Relaxed point defects in Ag2CuPTe4 (I-4)

Each is one defect in a periodic cell, named by the atoms that it adds and removes. Nearby atoms may have rearranged, and its site needn't be the most stable one. Unless it was free, the lattice is the bulk crystal's, which may come from another functional.

One Cu vacancy (Ag12Cu5P6Te24), relaxed in r2SCAN+rVV10:
47
Lattice="-9.4095 3.1365 -5.733 -3.1365 -9.4095 5.733 12.546 25.092 0" pbc="T T T"
Ag -9.385 3.113 -5.69
Te -1.371 17.189 -4.357
Te 1.411 20.435 -4.352
Te -7.633 4.687 -4.28
Te -4.901 7.852 -4.325
Ag -3.296 12.707 -3.003
Ag 3.262 18.693 -3.013
Ag -3.105 6.236 -2.905
P 0.008 15.678 -2.869
P -6.252 3.129 -2.835
Ag -9.33 0.183 -2.684
Te -4.695 4.511 -1.402
Te -1.577 8.039 -1.421
Te -1.556 14.31 -1.431
Te 1.564 17.064 -1.437
Te 4.687 20.619 -1.446
Te 7.77 23.357 -1.367
Te -7.857 2.079 -1.222
Te 1.547 10.532 -1.224
Ag -6.403 0.075 -0.09
Ag 0.095 12.555 -0.097
Ag 6.23 18.825 -0.066
Cu -9.454 -3.109 -0.015
Cu -3.115 3.125 0.035
Cu -3.153 9.442 0.001
Cu 3.126 15.648 -0.015
Cu 9.413 21.979 0.001
Ag 0.002 6.405 0.131
Ag 6.233 12.394 0.137
Te 2.029 7.835 1.252
Te 4.18 11.004 1.257
Te -4.56 1.549 1.4
Te -1.72 4.72 1.447
Te 4.497 17.275 1.389
Te 8.056 20.31 1.36
Te -1.792 -1.52 1.459
Te 1.686 14.176 1.476
P -3.178 0.046 2.895
P 3.099 6.232 2.857
P 3.104 12.603 2.853
Ag 6.272 15.67 2.868
P 9.428 18.8 2.867
Ag -0.121 2.998 3.025
Te -4.658 -7.662 4.344
Te 4.659 7.641 4.276
Te -1.666 -4.852 4.356
Te 1.625 4.836 4.376
